Relaxed surfaces of ZnIn2Ag6 (Cmcm)

Miller indices refer to the conventional cell with roughly a = 8.8 Å, b = 15.3 Å, c = 4.8 Å. A slab's termination, or an adsorbate's site, needn't be the most stable one. Unless it was free, the lattice is the bulk crystal's, which may come from another functional.

A (010) slab (24 Ag, 8 In and 4 Zn atoms), relaxed in r2SCAN with the first 12 atoms held:
36
Lattice="4.7527 0 0 0 8.7656 0 0 0 28.2844" pbc="T T F"
Ag 3.564 2.968 12.414
Ag 3.564 5.797 12.414
In 3.564 0 12.52
Zn 1.188 4.383 13.171
Ag 1.188 1.554 13.298
Ag 1.188 7.211 13.298
In 3.564 4.383 14.986
Ag 3.564 1.457 15.072
Ag 3.564 7.308 15.072
Ag 1.188 2.925 15.848
Ag 1.188 5.84 15.848
In 1.188 0 15.934
In 3.564 0 7.318
Ag 3.564 2.942 7.523
Ag 3.564 5.824 7.523
Ag 1.188 1.464 8.018
In 1.188 4.383 7.957
Ag 1.188 7.302 8.018
Ag 3.564 1.527 9.951
Zn 3.564 4.383 10.003
Ag 3.564 7.239 9.951
In 1.188 0 10.591
Ag 1.188 2.987 10.689
Ag 1.188 5.779 10.689
Ag 3.564 2.906 17.642
Ag 3.564 5.86 17.642
Zn 3.564 0 17.692
Ag 1.188 1.441 18.394
In 1.188 4.383 18.441
Ag 1.188 7.325 18.394
Ag 3.564 1.415 20.165
Ag 3.564 7.351 20.165
Zn 1.188 0 20.697
In 3.564 4.383 20.798
Ag 1.188 2.792 20.899
Ag 1.188 5.974 20.899

A (010) slab (24 Ag, 8 In and 4 Zn atoms), relaxed in r2SCAN:
36
Lattice="4.7527 0 0 0 8.7656 0 0 0 28.2779" pbc="T T F"
In 3.564 0 7.334
Ag 3.564 2.964 7.437
Ag 3.564 5.802 7.437
Zn 1.188 4.383 7.805
Ag 1.188 1.525 8.054
Ag 1.188 7.241 8.054
In 3.564 4.383 9.904
Ag 3.564 1.449 9.966
Ag 3.564 7.317 9.966
In 1.188 0 10.694
Ag 1.188 2.927 10.653
Ag 1.188 5.838 10.653
Ag 3.564 2.832 12.48
Ag 3.564 5.934 12.48
Zn 3.564 0 12.551
In 1.188 4.383 13.191
Ag 1.188 1.403 13.269
Ag 1.188 7.362 13.269
Ag 3.564 1.403 15.008
Ag 3.564 7.362 15.008
In 3.564 4.383 15.087
Zn 1.188 0 15.727
Ag 1.188 2.832 15.798
Ag 1.188 5.934 15.798
In 3.564 0 17.584
Ag 3.564 2.927 17.625
Ag 3.564 5.838 17.625
Ag 1.188 1.449 18.312
Ag 1.188 7.317 18.312
In 1.188 4.383 18.374
Ag 3.564 1.525 20.224
Ag 3.564 7.241 20.224
Zn 3.564 4.383 20.473
Ag 1.188 2.964 20.841
Ag 1.188 5.802 20.841
In 1.188 0 20.944

A (001) slab (36 Ag, 12 In and 6 Zn atoms), relaxed in r2SCAN:
54
Lattice="8.7656 0 0 4.3828 7.7861 0 0 0 26.2817" pbc="T T F"
In 8.766 6.955 6.808
In 4.383 4.387 6.937
Ag 2.815 1.777 7.124
Ag 5.951 1.777 7.124
Ag 7.322 4.336 7.13
Ag 10.209 4.336 7.13
Zn 8.766 1.723 7.156
Ag 5.805 6.993 7.193
Ag 11.726 6.993 7.193
In 4.383 0.914 9.476
Ag 2.95 3.546 9.511
Ag 5.816 3.546 9.511
Zn 4.383 6.086 9.519
Ag 7.258 6.081 9.513
Ag 10.273 6.081 9.513
Ag 1.414 0.85 9.569
Ag 7.352 0.85 9.569
In 8.766 3.45 9.562
Ag 2.846 1.743 11.92
Ag 5.92 1.743 11.92
Ag 7.302 4.294 11.939
Ag 10.23 4.294 11.939
Ag 5.805 6.938 11.942
In 8.766 6.851 11.946
Ag 11.726 6.938 11.942
Zn 8.766 1.595 11.953
In 4.383 4.366 11.964
Ag 1.423 0.848 14.34
Ag 7.343 0.848 14.34
In 4.383 0.935 14.335
In 8.766 3.42 14.318
Ag 2.919 3.492 14.342
Ag 5.847 3.492 14.342
Zn 4.383 6.192 14.329
Ag 7.228 6.043 14.362
Ag 10.303 6.043 14.362
In 4.383 4.336 16.72
Ag 5.796 6.936 16.713
Ag 11.735 6.936 16.713
Ag 2.875 1.705 16.768
Ag 5.891 1.705 16.768
Zn 8.766 1.7 16.763
Ag 7.333 4.24 16.77
Ag 10.198 4.24 16.77
In 8.766 6.872 16.806
Ag 1.422 0.793 19.089
Ag 7.343 0.793 19.089
Zn 4.383 6.063 19.126
Ag 2.939 3.451 19.152
Ag 5.826 3.451 19.152
Ag 7.198 6.01 19.157
Ag 10.334 6.01 19.157
In 8.766 3.399 19.345
In 4.383 0.831 19.473

A (110) slab (24 Ag, 8 In and 4 Zn atoms), relaxed in r2SCAN with the first 12 atoms held:
36
Lattice="4.7527 0 0 0 8.9349 0 0 0 28.0404" pbc="T T F"
Ag 1.188 1.284 12.247
Ag 1.188 4.179 12.191
In 1.188 7.28 12.229
Ag 3.564 2.68 13.146
In 3.564 5.619 13.164
Ag 3.564 8.721 13.202
In 1.188 2.644 14.839
Ag 1.188 5.703 14.9
Ag 1.188 8.644 14.867
Zn 3.564 1.062 15.729
Ag 3.564 4.11 15.686
Ag 3.564 7.167 15.699
In 1.188 7.249 7.19
Ag 1.188 1.395 7.392
Ag 1.188 4.313 7.374
Ag 3.564 8.699 7.934
Ag 3.564 2.855 8.005
Zn 3.564 5.72 8.037
Zn 1.188 2.889 9.693
Ag 1.188 8.749 9.732
Ag 1.188 5.743 9.774
In 3.564 1.307 10.536
Ag 3.564 4.247 10.507
Ag 3.564 7.202 10.457
Zn 1.188 7.205 17.297
Ag 1.188 1.133 17.382
Ag 1.188 4.127 17.372
Ag 3.564 2.565 18.097
Ag 3.564 8.589 18.114
In 3.564 5.632 18.158
Ag 1.188 8.516 19.844
Ag 1.188 5.625 19.911
In 1.188 2.671 20.064
Ag 3.564 4.142 20.632
Ag 3.564 7.056 20.641
In 3.564 0.994 20.799

A (130) slab (36 Ag, 12 In and 6 Zn atoms), relaxed in r2SCAN:
54
Lattice="4.7527 0 0 0 15.2808 0 0 0 26.404" pbc="T T F"
Ag 1.188 1.565 7.342
In 3.564 3.147 7.299
Ag 1.188 11.638 7.282
In 3.564 13.23 7.31
Ag 1.188 6.602 7.46
Zn 3.564 8.058 7.604
Ag 3.564 10.603 8.568
Ag 1.188 14.248 8.601
Ag 3.564 0.557 8.686
Ag 1.188 4.08 8.747
Ag 1.188 9.062 8.688
Ag 3.564 5.672 8.754
In 1.188 11.725 10.112
In 1.188 1.439 10.23
Zn 1.188 6.638 10.199
Ag 3.564 3.069 10.33
Ag 3.564 8.205 10.317
Ag 3.564 13.454 10.341
Ag 1.188 4.066 11.655
In 3.564 5.71 11.693
Ag 1.188 9.111 11.656
Ag 1.188 14.29 11.74
In 3.564 10.789 11.784
Zn 3.564 0.595 11.85
Ag 1.188 6.632 13.11
Ag 1.188 1.475 13.165
Ag 3.564 3.101 13.204
Ag 1.188 11.787 13.2
Ag 3.564 13.413 13.239
Ag 3.564 8.256 13.294
In 1.188 4.099 14.62
Zn 1.188 14.293 14.554
Ag 3.564 0.599 14.664
Ag 3.564 5.777 14.748
In 1.188 9.178 14.711
Ag 3.564 10.823 14.749
Ag 1.188 1.434 16.062
Ag 1.188 6.684 16.087
Ag 1.188 11.819 16.074
Zn 3.564 8.25 16.205
In 3.564 13.449 16.174
In 3.564 3.163 16.292
Ag 1.188 9.217 17.65
Ag 3.564 5.827 17.716
Ag 3.564 10.808 17.657
Ag 1.188 14.332 17.718
Ag 3.564 0.641 17.803
Ag 1.188 4.285 17.836
Zn 1.188 6.831 18.8
Ag 3.564 8.287 18.944
In 1.188 1.658 19.094
Ag 3.564 3.251 19.122
In 1.188 11.742 19.105
Ag 3.564 13.324 19.062
